Relaxed structures: amorphous Al55Ba25Zr20 oxide

A learned potential made each cell by melting and quenching, and DFT then relaxed it at 0 K.

A cell of the glass, with its volume free (Al22Ba10O59Zr8), relaxed in r2SCAN+rVV10:
99
Lattice="11.3812 0 0 0 11.3812 0 0 0 11.3812" pbc="T T T"
O 8.312 3.377 0.129
O 8.866 11.219 0.123
Zr 11.085 3.037 0.189
O 1.662 3.333 0.158
Al 9.754 6.114 0.443
O 6.157 1.407 0.567
Zr 6.986 10.846 0.646
O 7.324 8.891 0.931
O 10.907 7.091 1.307
O 0.085 1.215 1.388
Ba 1.826 8.193 1.398
O 3.363 5.415 1.54
O 0.021 10.064 1.546
Zr 3.159 3.541 1.597
O 6.267 4.088 1.627
Ba 5.65 6.746 1.747
O 10.285 3.494 2.037
Zr 8.178 3.705 2.149
O 8.79 5.81 2.06
Al 5.946 1.608 2.298
O 2.554 10.898 2.388
O 5.712 11.155 2.529
O 7.61 1.839 2.79
Al 10.132 6.745 2.815
O 4.428 2.223 2.923
Zr 0.657 0.028 2.95
O 1.718 3.323 3.152
Al 4.098 10.672 3.163
Al 0.063 3.82 3.262
O 4.141 8.943 3.602
O 11.078 5.507 3.694
O 2.095 6.992 3.905
O 9.865 7.906 4.04
O 10.508 10.768 4.257
O 5.82 6.886 4.442
Ba 7.9 11.093 4.421
O 8.249 3.927 4.531
Al 2.716 8.417 4.599
Al 4.372 1.742 4.666
O 11.047 2.844 4.656
O 3.885 0.031 4.79
O 1.36 0.955 4.811
Al 0.891 6.144 4.806
O 1.591 9.702 4.865
Al 5.282 8.44 4.983
O 6.032 1.734 5.175
Al 1.528 2.703 5.24
Ba 8.081 6.51 5.419
Zr 10.748 9.161 5.443
O 3.287 2.735 5.497
Al 9.638 3.326 5.513
Al 7.18 2.917 5.65
O 1.438 4.679 5.589
O 6.272 9.626 5.669
Al 2.317 11.16 5.662
Ba 4.078 5.163 5.824
O 0.396 7.282 6.043
O 3.752 8.156 5.997
O 8.633 2.037 6.242
O 8.998 9.046 6.473
O 10.206 4.438 6.736
O 6.483 4.081 6.753
O 0.993 2.635 7.124
Al 0.566 4.326 7.107
O 0.001 9.95 7.215
O 2.394 11.103 7.413
Ba 10.554 0.91 7.693
Al 0.493 7.134 7.823
Al 3.632 8.136 7.755
O 7.566 6.981 7.911
Ba 6.347 10.904 7.994
O 4.532 6.679 8.115
Al 8.856 8.274 8.075
Al 5.635 3.667 8.245
O 3.926 3.829 8.177
O 1.896 8.224 8.248
O 1.043 5.523 8.259
Al 1.351 9.965 8.32
O 10.289 7.359 8.423
O 4.378 9.394 8.646
Al 6.133 6.567 8.837
Ba 8.994 4.883 8.977
O 6.19 2.234 9.105
Ba 2.784 1.867 9.162
O 8.251 9.299 9.359
O 6.243 4.89 9.469
O 0.755 10.567 9.858
Ba 3.006 5.503 10.103
O 10.814 1.665 10.159
O 6.114 7.682 10.192
Al 4.82 8.93 10.284
O 5.729 10.408 10.609
Al 7.733 8.257 10.7
O 8.583 6.766 10.772
O 10.629 4.882 10.94
Zr 6.281 3.168 10.99
O 4.264 3.282 11.223
O 3.71 8.059 11.248
Zr 10.856 11.195 11.353

A cell of the glass, with its volume free (Al22Ba10O59Zr8), relaxed in r2SCAN+rVV10:
99
Lattice="11.3596 0 0 0 11.3596 0 0 0 11.3596" pbc="T T T"
Ba 8.896 5.856 0.14
O 8.487 8.748 0.184
O 10.821 3.351 0.406
Al 10.101 9.459 0.483
Ba 8.817 1.431 0.659
O 11.069 7.975 0.657
O 5.074 5.295 0.805
O 5.782 7.884 0.817
O 6.441 10.66 0.816
O 4.747 1.203 0.916
Zr 4.393 3.29 0.868
O 2.455 3.317 1.086
Al 7.083 9.057 1.192
Ba 3.148 8.959 1.354
O 0.639 1.35 1.615
Al 0.764 3.155 1.694
O 0.648 5.275 1.748
O 9.984 10.639 1.78
Al 5.629 6.505 1.951
Al 0.007 6.924 1.953
Al 5.598 0.184 2.133
O 7.837 3.665 2.428
Al 11.341 0.078 2.603
O 7.278 6.491 2.562
O 6.895 1.03 2.906
O 5.032 3.211 2.875
O 7.364 9.225 2.927
O 9.982 6.317 2.984
O 1.118 10.159 2.965
O 4.531 10.515 2.991
Al 6.636 2.702 3.314
O 1.129 7.305 3.252
O 4.762 7.028 3.391
O 0.926 3.349 3.538
Zr 8.411 5.118 3.676
Zr 0.298 5.234 3.926
O 10.575 0.936 3.962
Al 1.133 8.855 4.091
Zr 6.964 7.933 4.335
O 10.002 4.15 4.497
Al 4.147 10.217 4.642
Ba 8.396 11.213 4.721
O 2.824 8.931 4.757
Al 4.022 7.575 4.888
O 7.063 2.833 5.013
Ba 3.339 3.175 4.952
O 7.416 6.066 5.123
O 5.301 8.861 5.201
Zr 10.969 2.39 5.276
O 11.356 8.714 5.369
O 3.926 0.36 5.463
O 8.354 8.722 5.604
O 0.91 5.312 5.765
O 3.668 6.43 6.087
O 1.306 2.122 6.164
Al 9.941 8.404 6.317
O 9.9 1.191 6.621
Al 6.453 2.461 6.583
O 5.219 3.552 7.08
O 10.279 3.695 7.064
O 9.827 6.824 7.11
Al 4.259 0.426 7.171
O 6.003 0.859 7.17
Zr 11.184 5.478 7.543
Al 2.983 5.711 7.501
Ba 1.62 9.052 7.512
O 2.596 3.985 7.56
Ba 7.04 5.389 7.555
O 10.3 9.478 7.679
Al 9.346 2.403 7.774
O 3.795 10.236 7.805
Al 1.727 2.138 7.891
O 7.639 2.639 7.882
O 3.483 1.705 8.108
O 1.534 6.494 8.173
O 0.991 0.477 8.336
O 8.45 0.022 8.539
Al 4.089 3.486 8.479
Zr 10.446 11.239 8.64
Al 6.981 0.907 8.762
O 4.29 5.475 8.751
Ba 7.877 8.842 8.948
O 5.335 8.198 9.069
Al 4.645 9.767 9.232
O 6.077 10.771 9.34
O 9.926 2.039 9.396
O 1.17 2.914 9.416
O 10.624 4.982 9.497
O 7.106 6.254 9.899
Al 10.956 3.312 10.027
O 4.182 3.276 10.235
Zr 5.089 6.652 10.306
O 6.672 1.559 10.383
O 10.637 10.44 10.462
Ba 1.827 5.362 10.684
O 4 10.519 10.697
Al 5.555 0.234 10.907
Ba 2.07 0.918 10.862
O 3.296 7.316 10.886

A cell of the glass, with its volume free (Al22Ba10O59Zr8), relaxed in r2SCAN+rVV10:
99
Lattice="11.3331 0 0 0 11.3331 0 0 0 11.3331" pbc="T T T"
O 2.581 4.114 0.035
Al 1.265 0.699 0.321
Al 4.683 1.322 0.301
O 6.462 1.678 0.267
O 4.973 10.853 0.376
O 1.214 10.3 0.482
O 8.09 7.561 0.594
O 2.942 0.771 0.72
Al 3.153 10.224 0.709
Al 6.868 6.308 0.794
O 11.175 1.446 1.041
Zr 8.221 1.54 1.053
O 5.561 7.125 1.625
O 8.658 11.097 1.623
O 4.502 2.568 1.659
Al 3.254 3.813 1.698
O 0.546 5.317 1.771
Zr 11.203 3.278 1.871
O 7.125 5.141 2.123
O 9.2 3.338 2.184
Ba 6.368 9.789 2.318
O 3.341 9.619 2.353
O 1.888 3.054 2.519
Ba 9.544 6.439 2.504
O 3.816 5.191 2.628
Ba 10.911 10.455 2.771
O 7.074 1.786 2.882
Al 5.328 1.889 3.043
Zr 5.644 6.051 3.429
O 4.635 0.453 3.687
Zr 7.664 3.608 3.654
Al 3.226 10.697 3.706
O 1.79 0.377 3.784
O 11.211 2.322 3.814
Al 1.65 2.073 3.963
O 5.419 3.257 4.147
Ba 1.871 6.311 4.129
O 6.203 7.837 4.171
O 9.197 8.455 4.271
O 7.233 5.297 4.611
O 10.697 6.18 4.688
O 0.667 8.711 4.748
Al 7.601 8.512 5.03
O 8.93 3.145 5.126
Al 10.179 1.978 5.175
O 2.529 3.053 5.2
Al 4.173 3.811 5.237
O 7.09 10.186 5.211
Al 10.564 7.83 5.274
O 3.224 9.904 5.289
O 4.469 5.585 5.382
O 9.653 0.344 5.674
Al 1.712 9.367 6.029
Al 8.001 11.185 6.311
Ba 4.727 0.803 6.424
O 0.162 1.858 6.393
Ba 9.002 5.29 6.648
O 1.463 5.446 6.646
O 7.624 7.739 6.591
Ba 4.9 8.363 6.677
O 4.723 3.459 6.869
Al 10.897 0.271 7.031
O 7.149 1.146 7.035
O 10.352 7.823 7.006
O 0.842 10.488 7.045
Zr 1.218 3.565 7.065
O 2.223 8.081 7.128
Al 5.013 5.153 7.165
O 8.667 10.07 7.577
Al 8.85 8.314 7.699
Al 2.236 6.489 7.845
O 6.585 5.392 7.866
O 3.933 6.133 8.095
O 10.787 3.67 8.203
O 4.65 10.437 8.199
O 2.342 3.498 8.563
O 10.208 0.542 8.667
Ba 6.633 2.612 9.119
O 8.521 7.177 9.094
Al 6.84 6.548 9.161
Al 8.846 10.742 9.23
O 5.873 8.008 9.327
Ba 1.007 9.196 9.417
O 1.582 6.464 9.505
Zr 10.66 2.369 9.697
O 7.229 10.86 9.829
Zr 5.414 9.916 9.858
O 9.696 9.399 9.974
O 1.266 1.666 10.149
O 4.264 2.07 10.082
Al 2.705 2.796 10.1
O 8.908 2.109 10.489
O 6.494 5.604 10.595
Al 9.209 7.861 10.622
O 3.468 9.117 10.656
Ba 3.99 6.644 10.848
O 10.965 3.881 11.106
Zr 0.627 5.566 11.073
O 10.652 7.02 11.179

A cell of the glass, with its volume free (Al22Ba10O59Zr8), relaxed in r2SCAN+rVV10:
99
Lattice="11.3684 0 0 0 11.3684 0 0 0 11.3684" pbc="T T T"
Al 2.108 0.193 0.199
O 5.658 7.945 0.216
O 7.493 10.063 0.222
O 1.343 10.021 0.382
O 3.776 0.097 0.619
Al 10.781 1.328 0.887
O 9.715 11.29 0.989
O 7.252 1.758 1.087
O 9.451 7.148 1.114
Zr 7.634 8.113 1.055
Ba 0.742 4.535 1.235
O 1.155 1.235 1.312
O 4.344 5.897 1.69
Al 4.915 7.542 1.795
Zr 7.643 0.042 1.945
O 10.252 2.649 1.863
Al 4.117 10.733 2.197
O 3.975 8.96 2.345
Ba 11.006 8.986 2.339
O 2.941 3.255 2.454
O 6.546 7.347 2.522
O 5.771 11.139 2.459
O 8.292 9.413 2.653
Al 2.031 1.737 2.759
Ba 5.533 2.412 2.86
Al 3.452 4.973 2.869
O 2.008 5.938 3.145
O 3.144 0.45 3.269
O 10.982 4.855 3.694
Zr 10.32 3.043 3.811
O 7.899 0.483 3.951
O 0.822 2.054 4.005
O 8.244 3.169 4.019
O 4.536 4.594 4.247
O 10.373 10.549 4.361
Al 0.874 5.833 4.523
Ba 7.204 6.053 4.586
Ba 2.759 8.707 4.649
Zr 8.295 9.786 4.713
O 0.487 7.552 4.856
O 9.106 7.918 4.888
Zr 7.882 1.848 5.494
O 2.262 5.25 5.646
O 6.69 9.039 5.599
Ba 2.872 2.1 5.697
O 10.062 2.196 5.763
Al 4.043 5.362 5.764
O 4.785 6.938 5.752
O 5.881 1.571 5.926
Zr 11.034 11.225 6.075
O 11.155 5.516 6.243
Zr 10.368 7.408 6.33
O 1.633 10.853 6.322
O 8.611 11.351 6.442
O 7.368 3.754 6.502
Al 5.397 8.382 6.631
O 4.009 9.424 6.682
O 10.619 9.445 6.887
O 4.441 4.294 7.119
Al 1.257 5.073 7.094
O 8.416 6.422 7.182
Al 10.781 2.787 7.326
O 1.091 3.356 7.4
Al 5.388 0.912 7.506
Al 5.986 3.682 7.644
Al 2.888 10.425 7.569
O 3.675 0.653 7.702
Al 8.301 4.743 7.689
O 11.086 1.131 7.818
Al 7.958 10.759 7.984
O 6.268 10.928 8.072
O 9.581 3.698 8.171
O 5.966 7.809 8.212
O 8.446 9.094 8.207
O 1.958 6.022 8.312
Al 7.671 7.516 8.442
O 10.514 7.46 8.487
O 5.722 2.256 8.614
Al 10.223 9.201 8.664
O 6.896 4.698 8.808
O 2.73 9.567 9.129
O 0.163 10.272 9.232
Ba 3.072 2.929 9.339
O 8.731 0.082 9.41
Al 0.2 0.671 9.415
Al 1.371 5.995 9.926
O 1.835 0.903 10.001
Ba 4.87 6.119 9.99
O 8.039 6.991 10.108
Al 1.35 9.26 10.174
Ba 5.13 10.064 10.198
Ba 8.215 2.624 10.266
O 11.125 5.296 10.365
Zr 10.053 6.965 10.517
O 9.844 9.062 10.52
O 10.692 1.656 10.564
O 0.921 7.594 10.573
O 2.541 5 10.752
Al 9.041 10.551 10.87

A cell of the glass, with its volume free (Al22Ba10O59Zr8), relaxed in r2SCAN+rVV10:
99
Lattice="11.1114 0 0 0 11.1114 0 0 0 11.1114" pbc="T T T"
Ba 4.048 2.23 0.075
O 3.796 6.27 0.102
O 11.073 8.125 0.076
Ba 1.051 5.675 0.395
O 5.67 4.151 0.719
Ba 7.572 0.443 1.022
O 8.999 2.822 1.011
O 4.94 0.022 1.222
O 6.311 6.796 1.245
Al 4.872 5.605 1.328
Zr 9.469 8.505 1.38
O 1.987 10.87 1.525
Zr 7.344 3.957 1.855
O 7.703 9.125 2.142
O 0.602 2.532 2.154
O 1.817 7.405 2.21
O 9.764 6.775 2.344
Al 10.009 2.531 2.388
O 3.686 5.09 2.512
Al 1.503 1.133 2.578
O 6.668 2.333 2.655
Al 6.499 7.953 2.678
O 10.864 9.533 2.654
O 4.831 8.61 2.807
Zr 3.948 10.833 2.828
O 9.409 0.983 2.982
O 3.159 1.6 3.003
Al 2.43 6.061 3.147
O 6.435 5.098 3.249
Al 1.176 8.634 3.259
O 9.382 3.908 3.414
O 1.025 5.09 3.571
Al 10.354 10.867 3.771
O 2.586 9.486 3.928
Zr 10.417 6.042 4.039
O 0.772 0.572 4.104
Ba 4.721 3.323 4.243
O 6.849 7.469 4.292
Al 3.901 8.334 4.281
O 3.008 6.861 4.597
O 0.439 7.683 4.605
O 5.02 10.949 4.55
Ba 7.484 0.874 4.853
Al 6.777 5.778 4.881
Al 8.694 3.965 5.065
Ba 1.145 3.024 5.206
O 8.681 5.76 5.183
O 9.559 10.302 5.183
O 7.021 3.83 5.426
Al 1.597 6.793 5.878
O 4.497 8.526 5.929
O 9.841 3.042 5.957
O 0.186 5.679 6.135
Ba 8.173 8.459 6.248
Al 4.788 10.266 6.189
O 5.639 5.999 6.269
Ba 0.889 10.452 6.594
O 3.579 2.875 6.724
O 2.847 5.63 6.664
Al 4.197 6.907 6.77
O 6.384 10.365 6.918
O 3.532 0.004 7.029
O 1.882 8.126 6.952
O 7.844 1.735 7.228
Al 9.384 2.439 7.548
Al 2.855 4.189 7.699
Al 3.767 1.511 7.877
O 1.139 3.736 7.898
Ba 6.459 4.035 8.015
O 10.716 1.426 8.108
Zr 10.794 5.345 8.062
O 9.521 7.005 8.134
Zr 6.999 0.331 8.512
O 9.212 3.964 8.493
O 3.819 7.314 8.507
O 9.036 10.248 8.512
O 5.338 1.567 8.714
Al 1.981 8.005 8.732
O 0.469 9.261 8.882
O 3.944 4.473 9.025
O 2.551 1.864 9.098
O 1.028 6.459 9.063
Al 0.83 2.301 9.202
Zr 9.786 8.525 9.415
Al 9.929 0.386 9.575
Al 4.398 6.044 9.606
O 6.137 6.298 9.593
O 8.659 1.657 9.807
O 6.677 10.391 10.077
O 11.05 3.549 10.216
O 2.521 9.032 10.159
O 0.465 0.743 10.281
Al 9.254 3.381 10.388
Al 7.333 6.334 10.841
O 8.459 7.68 10.835
Ba 4.923 8.893 10.885
O 8.214 4.816 10.959
Zr 0.998 9.998 10.995
O 9.803 10.219 11

A cell of the glass, with its volume free (Al22Ba10O59Zr8), relaxed in r2SCAN+rVV10:
99
Lattice="11.2929 0 0 0 11.2929 0 0 0 11.2929" pbc="T T T"
Al 4.579 3.326 0.015
Al 2.084 9.54 0.21
O 2.885 2.705 0.315
O 10.222 6.342 0.51
O 8.374 9.496 0.511
O 2.721 11.071 0.704
Zr 0.964 6.742 0.812
O 5.602 8.414 0.801
O 2.833 8.054 0.896
O 0.507 8.995 0.892
Zr 1.038 3.383 1.04
O 5.568 3.982 1.304
Al 10.424 0.826 1.53
O 1.921 5.161 1.539
O 7.504 6.31 1.555
O 9.095 1.925 1.938
Al 4.246 8.172 1.935
Zr 7.198 8.82 1.943
Ba 6.428 1.525 2.003
O 0.587 1.695 2.04
Al 6.072 5.399 2.17
Zr 9.448 5.987 2.432
O 10.811 4.257 2.456
O 4.689 6.541 2.495
Zr 10.872 8.994 2.743
O 10.181 10.842 2.677
O 0.094 6.953 2.791
O 8.995 8.142 2.886
O 6.73 10.441 3.049
Al 9.681 3.092 3.124
O 8.332 4.23 3.177
O 4.106 9.403 3.152
Ba 2.31 0.235 3.48
O 6.545 7.902 3.767
O 6.12 5.18 3.987
O 4.726 0.618 4.23
Ba 1.73 5.384 4.243
Al 5.314 6.723 4.248
O 0.827 9.533 4.22
Al 5.295 10.206 4.175
Al 7.304 4.065 4.646
O 9.132 6.357 4.603
Ba 8.505 0.299 4.663
O 6.626 2.46 4.671
Al 8.008 7.717 4.728
O 9.814 2.503 4.771
O 3.843 6.991 5.047
O 3.73 3.263 5.169
Al 5.02 2.023 5.287
O 8.709 9.092 5.506
O 5.611 9.648 5.796
O 0.277 7.338 5.883
Al 0.731 9.016 5.875
O 10.98 4.692 6.049
Al 10.24 6.268 5.97
O 6.817 7 6.11
O 8.172 4.359 6.197
Al 9.78 3.416 6.287
Al 3.275 7.258 6.634
Al 3.667 4.184 6.701
O 2.54 0.106 6.923
O 2.212 8.68 6.851
O 5.004 1.498 7.019
O 2.68 5.662 7.019
Al 6.012 8.435 6.966
O 10.957 9.924 6.957
O 5.297 4.57 7.115
Al 7.715 5.825 7.177
O 8.038 0.101 7.257
Zr 8.871 9.611 7.436
O 9.317 6.639 7.452
Al 3.361 1.484 7.69
O 2.707 3.064 7.696
O 10.127 2.684 7.832
O 4.468 7.98 7.759
O 7.271 8.651 8.167
Zr 3.357 10.005 8.15
Zr 6.53 0.703 8.509
Ba 0.829 4.44 8.516
Ba 0.209 0.658 8.623
Al 5.928 4.174 8.664
Ba 0.274 7.914 8.717
O 5.151 10.537 8.72
O 7.196 5.417 8.811
O 6.733 2.65 8.872
O 2.966 0.785 9.301
O 9.692 9.575 9.363
O 2.233 9.368 9.735
O 4.733 4.386 9.948
O 7.791 0.407 10.06
Ba 4.127 6.853 10.142
O 1.522 6.403 10.231
Ba 8.843 2.875 10.288
Ba 8.188 7.266 10.295
Al 9.024 10.604 10.64
O 0.061 3.311 10.707
Al 3.386 1.04 10.988
O 10.306 0.412 11.131
O 5.058 1.605 11.115
